Relaxed structures: Fddd Ag2SeO4(011) on P42/mnm GeO2(110)

1 cell of Ag2SeO4(011) on 3 of GeO2(110), with [100] along [1-10]; the film is strained by +4.4% and +4.0% in the plane and −7.7% along its normal. The learned potential PET-MAD placed the film on the substrate, for up to three pairs of terminations. DFT then relaxed up to 6 Å on each side of the interface, with the rest of the substrate held and the rest of the film rigid, and the same atoms of each slab alone.

The interface (24 Ag, 36 Ge, 120 O and 12 Se atoms), relaxed in r2SCAN+rVV10:
192
Lattice="0 6.2219 0 -8.6258 0 0 0 0 53.76" pbc="T T F"
O -5.753 0.003 6.705
O -2.878 0.003 6.705
O -0.003 0.003 6.705
O -7.189 1.957 7.803
O -4.314 1.957 7.803
O -1.438 1.957 7.803
O -7.19 4.259 7.794
O -4.315 4.259 7.794
O -1.44 4.259 7.794
Ge -7.191 6.22 7.78
Ge -4.315 6.22 7.78
Ge -1.44 6.22 7.78
Ge -5.752 3.109 8.09
Ge -2.877 3.109 8.09
Ge -0.002 3.109 8.09
O -5.75 6.217 9.145
O -2.875 6.217 9.145
O 0 6.217 9.145
O -5.751 3.111 9.887
O -2.876 3.111 9.887
O -0.001 3.111 9.887
Ge -5.751 6.221 11.018
Ge -2.876 6.221 11.018
Ge 0 6.221 11.018
O -7.189 1.223 11.071
O -4.313 1.223 11.071
O -1.438 1.223 11.071
Ge -7.188 3.11 11.126
Ge -4.313 3.11 11.126
Ge -1.438 3.11 11.126
O -7.188 4.997 11.075
O -4.313 4.997 11.075
O -1.438 4.997 11.075
O -5.751 3.111 12.283
O -2.875 3.111 12.283
O 0 3.111 12.283
O -5.751 0 12.974
O -2.875 0 12.974
O 0 0 12.974
Ge -7.188 0 14.184
Ge -4.313 0 14.184
Ge -1.438 0 14.184
O -7.188 1.901 14.184
O -4.313 1.901 14.184
O -1.438 1.901 14.184
Ge -5.751 3.111 14.184
Ge -2.875 3.111 14.184
Ge 0 3.111 14.184
O -7.188 4.321 14.184
O -4.313 4.321 14.184
O -1.438 4.321 14.184
O -5.751 0 15.394
O -2.875 0 15.394
O 0 0 15.394
O -5.751 3.111 16.085
O -2.875 3.111 16.085
O 0 3.111 16.085
Ge -5.751 0 17.295
Ge -2.875 0 17.295
Ge 0 0 17.295
O -7.188 1.21 17.295
O -4.313 1.21 17.295
O -1.438 1.21 17.295
Ge -7.188 3.111 17.295
Ge -4.313 3.111 17.295
Ge -1.438 3.111 17.295
O -7.188 5.012 17.295
O -4.313 5.012 17.295
O -1.438 5.012 17.295
O -5.751 3.111 18.505
O -2.875 3.111 18.505
O 0 3.111 18.505
O -5.751 0 19.196
O -2.875 0 19.196
O 0 0 19.196
Ge -7.206 0.001 20.365
Ge -4.295 -0.001 20.366
Ge -1.438 0 20.426
O -7.193 1.894 20.399
O -4.311 1.894 20.396
O -1.437 1.895 20.409
Ge -5.752 3.111 20.417
Ge -2.875 3.111 20.424
Ge 0.001 3.112 20.438
O -7.191 4.328 20.399
O -4.31 4.327 20.396
O -1.439 4.328 20.408
O -5.751 0 21.552
O -2.884 0.004 21.639
O -8.617 6.219 21.637
O -8.623 3.122 22.321
O -5.753 3.111 22.287
O -2.878 3.113 22.306
Ge -5.753 0.005 23.326
Ge -2.884 0.004 23.549
Ge -8.618 6.22 23.541
O -7.159 1.186 23.568
O -4.345 1.171 23.588
O -1.431 1.19 23.615
Ge -7.182 3.114 23.601
Ge -4.317 3.1 23.555
Ge -1.452 3.128 23.605
O -4.35 5.046 23.589
O -1.443 5.045 23.602
O -7.152 5.051 23.597
O -5.74 3.107 24.7
O -2.905 3.089 24.739
O -8.624 3.162 24.735
O -8.438 0.155 25.569
O -2.879 6.088 25.567
Ag -4.594 3.64 26.53
O -5.008 1.255 26.648
Ag -0.746 2.268 26.618
Se -3.632 0.423 26.931
O -6.94 4.499 26.996
Se -8.28 5.46 26.958
O -1.03 4.648 27.279
O -2.495 1.275 27.793
O -4.03 5.361 27.916
Ag -6.82 2.356 27.989
O -8.054 0.37 28.17
Ag -2.634 3.507 28.493
O -4.759 3.091 29.447
Ag -5.989 5.282 29.361
O -0.287 2.684 29.469
Ag -1.276 0.499 29.778
O -6.133 1.127 30.58
O -1.844 4.558 30.599
Se -4.79 2.099 30.778
Se -0.465 3.653 30.792
O -3.411 1.194 30.97
O -7.746 4.624 30.99
Ag -7.923 0.598 32.048
Ag -3.621 5.185 32.041
O -0.587 2.692 32.143
O -4.898 3.041 32.144
O -5.595 5.823 33.165
O -1.286 6.174 33.166
Ag -2.57 2.043 33.258
Ag -6.873 3.678 33.265
O -7.084 1.447 34.337
O -2.747 4.238 34.319
Se -5.705 0.542 34.531
Se -1.404 5.21 34.516
O -4.36 1.514 34.728
O -0.025 4.305 34.708
Ag -0.235 2.074 35.779
Ag -4.537 3.709 35.787
O -5.827 5.803 35.882
O -1.512 6.152 35.882
O -2.209 2.712 36.903
O -6.526 3.063 36.904
Ag -3.486 0.567 37.003
Ag -7.809 5.154 36.996
O -7.986 1.127 38.057
O -3.697 4.558 38.075
Se -6.643 2.099 38.254
Se -2.318 3.653 38.269
O -5.264 1.194 38.446
O -0.974 4.624 38.467
Ag -1.151 0.598 39.525
Ag -5.474 5.185 39.517
O -2.44 2.692 39.62
O -6.751 3.041 39.621
O -7.448 5.823 40.642
O -3.139 6.174 40.642
Ag -4.423 2.043 40.734
Ag -0.1 3.678 40.742
O -0.311 1.447 41.814
O -4.6 4.238 41.795
Se -7.558 0.542 42.007
Se -3.257 5.21 41.992
O -6.213 1.514 42.205
O -1.878 4.305 42.184
Ag -1.984 2.024 43.337
O -7.664 5.785 43.344
O -3.4 6.178 43.335
Ag -6.286 3.735 43.351
O -8.205 2.846 44.365
O -3.878 2.905 44.363
Ag -5.326 0.757 44.47
Ag -1.011 5.014 44.452
O -1.063 1.067 45.716
O -5.372 4.673 45.715
Se -8.346 2.035 45.816
Se -4.022 3.713 45.816
O -7.035 1.02 46.068
O -2.716 4.732 46.067
Ag -3.319 0.626 46.469
Ag -7.634 5.12 46.46
O -4.131 2.595 47.019
O -8.452 3.152 47.02

The strained slab of Fddd Ag2SeO4(011) alone (24 Ag, 48 O and 12 Se atoms), relaxed in r2SCAN+rVV10:
84
Lattice="0 6.2219 0 -8.6258 0 0 0 0 34.56" pbc="T T F"
O -8.242 0.043 6.656
O -3.912 5.723 6.663
Ag -0.389 2.022 7.232
Ag -4.697 3.746 7.239
O -5.308 1.629 7.636
O -1.002 4.134 7.636
Se -4.006 0.605 7.877
Se -8.33 5.163 7.871
O -2.653 1.553 7.991
O -6.97 4.224 7.982
Ag -7.001 1.915 9.229
Ag -2.691 3.846 9.245
O -8.482 5.982 9.315
O -4.157 6.008 9.32
Ag -1.745 0.638 10.333
O -0.307 2.704 10.341
O -4.671 3.085 10.33
Ag -6.074 5.13 10.316
O -6.126 1.14 11.473
O -1.837 4.571 11.492
Se -4.782 2.112 11.671
Se -0.458 3.666 11.685
O -3.404 1.207 11.862
O -7.739 4.637 11.883
Ag -7.916 0.611 12.941
Ag -3.614 5.198 12.933
O -0.58 2.705 13.036
O -4.891 3.054 13.037
O -5.588 5.835 14.058
O -1.279 6.187 14.059
Ag -2.562 2.056 14.15
Ag -6.865 3.691 14.158
O -7.076 1.46 15.23
O -2.739 4.251 15.211
Se -5.697 0.555 15.423
Se -1.396 5.223 15.409
O -4.352 1.526 15.621
O -0.018 4.318 15.601
Ag -0.227 2.087 16.672
Ag -4.529 3.722 16.679
O -5.819 5.816 16.774
O -1.504 6.165 16.775
O -2.201 2.724 17.796
O -6.518 3.076 17.797
Ag -3.479 0.58 17.896
Ag -7.802 5.167 17.889
O -7.979 1.14 18.949
O -3.69 4.571 18.968
Se -6.636 2.112 19.147
Se -2.311 3.666 19.161
O -5.257 1.207 19.339
O -0.966 4.637 19.359
Ag -1.143 0.611 20.417
Ag -5.467 5.198 20.41
O -2.433 2.705 20.512
O -6.744 3.054 20.513
O -7.441 5.835 21.534
O -3.132 6.187 21.535
Ag -4.416 2.056 21.627
Ag -0.093 3.691 21.634
O -0.304 1.46 22.706
O -4.593 4.251 22.688
Se -7.55 0.555 22.899
Se -3.249 5.223 22.885
O -6.206 1.526 23.097
O -1.871 4.318 23.077
Ag -1.977 2.037 24.229
Ag -6.278 3.748 24.243
O -7.657 5.798 24.237
O -3.393 6.191 24.227
O -8.198 2.859 25.257
O -3.87 2.918 25.256
Ag -1.003 5.027 25.344
Ag -5.319 0.77 25.362
O -1.056 1.08 26.608
O -5.364 4.686 26.607
Se -8.338 2.048 26.708
Se -4.015 3.726 26.708
O -7.027 1.034 26.96
O -2.708 4.745 26.96
Ag -3.311 0.639 27.361
Ag -7.626 5.133 27.353
O -4.123 2.608 27.911
O -8.445 3.165 27.913
